Relaxed structures from a DFT study of WOF3 adsorbed on W(110)

They can include metastable forms and reference structures, such as a clean host or a free molecule. Learned potentials proposed many of the starting structures, and made any amorphous part.

A slab (F3OW65), relaxed in rev-vdW-DF2 with the first 32 atoms held:
69
Lattice="10.9878 0 0 -3.6626 10.3594 0 0 0 22.5" pbc="T T F"
W 0 0 6
W 2.747 0 6
W 5.494 0 6
W 8.241 0 6
W -0.916 2.59 6
W 1.831 2.59 6
W 4.578 2.59 6
W 7.325 2.59 6
W -1.831 5.18 6
W 0.916 5.18 6
W 3.663 5.18 6
W 6.41 5.18 6
W -2.747 7.769 6
W 0 7.769 6
W 2.747 7.769 6
W 5.494 7.769 6
W 0.916 1.295 8.243
W 3.663 1.295 8.243
W 6.41 1.295 8.243
W 9.156 1.295 8.243
W 0 3.885 8.243
W 2.747 3.885 8.243
W 5.494 3.885 8.243
W 8.241 3.885 8.243
W -0.916 6.475 8.243
W 1.831 6.475 8.243
W 4.578 6.475 8.243
W 7.325 6.475 8.243
W -1.831 9.064 8.243
W 0.916 9.064 8.243
W 3.663 9.064 8.243
W 6.41 9.064 8.243
W -1.81 5.209 10.447
W 2.737 0 10.486
W 8.225 0.017 10.505
W 10.971 0.011 10.496
W 1.835 2.59 10.486
W 4.6 2.581 10.505
W 7.32 2.583 10.487
W 10.067 2.596 10.494
W 0.924 5.175 10.488
W 3.679 5.167 10.496
W 6.417 5.177 10.494
W 0.002 7.772 10.493
W 2.75 7.761 10.486
W 5.493 7.773 10.486
W 8.233 7.776 10.488
W 1.816 10.338 10.46
W 0.914 1.303 12.648
W 3.636 1.277 12.638
W 0.017 3.894 12.65
W 8.263 3.915 12.645
W -0.921 6.467 12.635
W 4.587 6.476 12.648
W 7.329 6.494 12.65
W 0.897 9.038 12.63
W 3.655 9.034 12.638
W 6.364 1.23 12.742
W 2.758 3.881 12.653
W 1.837 6.462 12.656
W -1.845 9.066 12.656
W 6.402 9.073 12.653
W 9.184 1.312 12.765
W 5.502 3.916 12.765
O 6.42 1.31 14.713
W 7.492 2.826 14.84
F 9.046 1.55 14.977
F 5.772 3.866 14.978
F 8.241 3.883 16.201

A slab (F3OW65), relaxed in rev-vdW-DF2 with the first 32 atoms held:
69
Lattice="10.9878 0 0 -3.6626 10.3594 0 0 0 22.5" pbc="T T F"
W 0 0 6
W 2.747 0 6
W 5.494 0 6
W 8.241 0 6
W -0.916 2.59 6
W 1.831 2.59 6
W 4.578 2.59 6
W 7.325 2.59 6
W -1.831 5.18 6
W 0.916 5.18 6
W 3.663 5.18 6
W 6.41 5.18 6
W -2.747 7.769 6
W 0 7.769 6
W 2.747 7.769 6
W 5.494 7.769 6
W 0.916 1.295 8.243
W 3.663 1.295 8.243
W 6.41 1.295 8.243
W 9.156 1.295 8.243
W 0 3.885 8.243
W 2.747 3.885 8.243
W 5.494 3.885 8.243
W 8.241 3.885 8.243
W -0.916 6.475 8.243
W 1.831 6.475 8.243
W 4.578 6.475 8.243
W 7.325 6.475 8.243
W -1.831 9.064 8.243
W 0.916 9.064 8.243
W 3.663 9.064 8.243
W 6.41 9.064 8.243
W 0.021 0.03 10.446
W 1.833 2.592 10.493
W 4.582 2.581 10.485
W 7.324 2.594 10.486
W 10.065 2.596 10.488
W 0.906 5.18 10.485
W 3.647 5.158 10.46
W 6.394 5.197 10.505
W 9.139 5.191 10.496
W 0.004 7.77 10.486
W 2.768 7.761 10.505
W 5.489 7.762 10.486
W 8.236 7.775 10.494
W 1.847 10.347 10.496
W -0.907 10.355 10.488
W 4.585 10.356 10.494
W 0.91 1.287 12.635
W 6.418 1.296 12.648
W 9.16 1.314 12.65
W 2.729 3.859 12.63
W 5.486 3.854 12.638
W -0.918 6.483 12.648
W 1.805 6.457 12.638
W -1.814 9.074 12.65
W 6.431 9.095 12.645
W 3.668 1.282 12.656
W -0.014 3.886 12.656
W 8.233 3.893 12.653
W 4.533 6.411 12.741
W 0.926 9.06 12.653
W 7.353 6.492 12.765
W 3.67 9.097 12.764
O 4.589 6.491 14.712
W 5.661 8.007 14.84
F 7.215 6.731 14.978
F 3.94 9.045 14.976
F 6.406 9.063 16.204

A slab (F3OW65), relaxed in rev-vdW-DF2 with the first 32 atoms held:
69
Lattice="10.9878 0 0 -3.6626 10.3594 0 0 0 22.5" pbc="T T F"
W 0 0 6
W 2.747 0 6
W 5.494 0 6
W 8.241 0 6
W -0.916 2.59 6
W 1.831 2.59 6
W 4.578 2.59 6
W 7.325 2.59 6
W -1.831 5.18 6
W 0.916 5.18 6
W 3.663 5.18 6
W 6.41 5.18 6
W -2.747 7.769 6
W 0 7.769 6
W 2.747 7.769 6
W 5.494 7.769 6
W 0.916 1.295 8.243
W 3.663 1.295 8.243
W 6.41 1.295 8.243
W 9.156 1.295 8.243
W 0 3.885 8.243
W 2.747 3.885 8.243
W 5.494 3.885 8.243
W 8.241 3.885 8.243
W -0.916 6.475 8.243
W 1.831 6.475 8.243
W 4.578 6.475 8.243
W 7.325 6.475 8.243
W -1.831 9.064 8.243
W 0.916 9.064 8.243
W 3.663 9.064 8.243
W 6.41 9.064 8.243
W 10.976 0.015 10.497
W -0.897 2.621 10.452
W 1.848 2.588 10.484
W 4.604 2.571 10.498
W 7.341 2.578 10.501
W 0.915 5.181 10.494
W 3.67 5.165 10.484
W 6.412 5.178 10.484
W 9.147 5.195 10.482
W 2.724 7.742 10.452
W -0.018 7.773 10.482
W 5.476 7.776 10.497
W 8.21 7.791 10.501
W 1.848 10.349 10.501
W -0.913 10.358 10.484
W 4.586 10.354 10.505
W 0.969 1.312 12.629
W 0.016 3.907 12.618
W 8.235 3.942 12.634
W 4.581 6.419 12.629
W 1.816 6.453 12.619
W 0.86 9.051 12.634
W 3.683 1.285 12.65
W 9.229 1.408 12.672
W 2.761 3.875 12.655
W 5.51 3.869 12.651
W -0.929 6.484 12.655
W 7.311 6.485 12.656
W 3.581 8.959 12.672
W -1.845 9.075 12.656
W 6.431 1.28 12.788
W 6.407 9.066 12.865
W 4.658 10.304 14.688
F 9.308 1.658 14.905
F 3.371 8.802 14.903
O 6.16 9.242 14.87
F 6.65 1.123 14.985

A slab (F3OW65), relaxed in rev-vdW-DF2 with the first 32 atoms held:
69
Lattice="10.9878 0 0 -3.6626 10.3594 0 0 0 22.5" pbc="T T F"
W 0 0 6
W 2.747 0 6
W 5.494 0 6
W 8.241 0 6
W -0.916 2.59 6
W 1.831 2.59 6
W 4.578 2.59 6
W 7.325 2.59 6
W -1.831 5.18 6
W 0.916 5.18 6
W 3.663 5.18 6
W 6.41 5.18 6
W -2.747 7.769 6
W 0 7.769 6
W 2.747 7.769 6
W 5.494 7.769 6
W 0.916 1.295 8.243
W 3.663 1.295 8.243
W 6.41 1.295 8.243
W 9.156 1.295 8.243
W 0 3.885 8.243
W 2.747 3.885 8.243
W 5.494 3.885 8.243
W 8.241 3.885 8.243
W -0.916 6.475 8.243
W 1.831 6.475 8.243
W 4.578 6.475 8.243
W 7.325 6.475 8.243
W -1.831 9.064 8.243
W 0.916 9.064 8.243
W 3.663 9.064 8.243
W 6.41 9.064 8.243
W 0.936 5.214 10.436
W 2.721 0.015 10.504
W 5.484 0.001 10.486
W 10.979 0.006 10.498
W 1.827 2.593 10.492
W 4.581 2.59 10.483
W 7.341 2.588 10.503
W 10.072 2.573 10.495
W -1.826 5.174 10.494
W 3.673 5.175 10.489
W 6.429 5.164 10.5
W -2.745 7.769 10.485
W -0.008 7.778 10.487
W 2.75 7.775 10.494
W 5.496 7.759 10.488
W 4.567 10.346 10.468
W 6.371 1.28 12.633
W 0.019 3.916 12.613
W 2.764 3.894 12.64
W -0.914 6.492 12.648
W 1.827 6.471 12.63
W 3.646 9.043 12.635
W 6.409 9.028 12.629
W 9.101 1.229 12.676
W 3.653 1.304 12.653
W 5.501 3.873 12.656
W 4.583 6.465 12.655
W 7.339 6.467 12.653
W -1.839 9.059 12.659
W 0.905 9.064 12.657
W 8.236 3.908 12.799
W 0.947 1.294 12.886
F 9.077 1.277 14.775
W -0.61 2.847 14.826
O 0.684 1.525 14.869
F 8.497 3.713 14.971
F 0.086 4.162 15.951

A slab (F3OW65), relaxed in rev-vdW-DF2 with the first 32 atoms held:
69
Lattice="10.9878 0 0 -3.6626 10.3594 0 0 0 22.5" pbc="T T F"
W 0 0 6
W 2.747 0 6
W 5.494 0 6
W 8.241 0 6
W -0.916 2.59 6
W 1.831 2.59 6
W 4.578 2.59 6
W 7.325 2.59 6
W -1.831 5.18 6
W 0.916 5.18 6
W 3.663 5.18 6
W 6.41 5.18 6
W -2.747 7.769 6
W 0 7.769 6
W 2.747 7.769 6
W 5.494 7.769 6
W 0.916 1.295 8.243
W 3.663 1.295 8.243
W 6.41 1.295 8.243
W 9.156 1.295 8.243
W 0 3.885 8.243
W 2.747 3.885 8.243
W 5.494 3.885 8.243
W 8.241 3.885 8.243
W -0.916 6.475 8.243
W 1.831 6.475 8.243
W 4.578 6.475 8.243
W 7.325 6.475 8.243
W -1.831 9.064 8.243
W 0.916 9.064 8.243
W 3.663 9.064 8.243
W 6.41 9.064 8.243
W 8.216 7.739 10.436
W 2.763 0.005 10.495
W 5.485 0.006 10.498
W -0.894 2.577 10.501
W 1.839 2.576 10.503
W 4.587 2.605 10.468
W 7.336 2.591 10.488
W -1.823 5.172 10.489
W 0.917 5.176 10.484
W 3.658 5.189 10.486
W 6.405 5.175 10.494
W -0.005 7.772 10.492
W 2.724 7.789 10.504
W 5.483 7.774 10.487
W -3.655 10.356 10.494
W 4.579 10.358 10.485
W 6.443 1.308 12.629
W 2.747 3.927 12.634
W 5.509 3.908 12.635
W -0.919 6.455 12.64
W 7.327 6.48 12.63
W -1.855 9.036 12.612
W 6.393 9.057 12.647
W 9.168 1.285 12.653
W 3.706 1.369 12.677
W 0.014 3.881 12.656
W 8.251 3.884 12.655
W 1.82 6.482 12.653
W 4.576 6.485 12.657
W 3.665 9.074 12.659
W 0.893 1.29 12.799
W 0.926 9.036 12.885
F 3.655 1.379 14.777
W -1.054 9.988 14.825
O 0.623 9.207 14.868
F 1.162 1.109 14.971
F -2.059 8.889 15.948
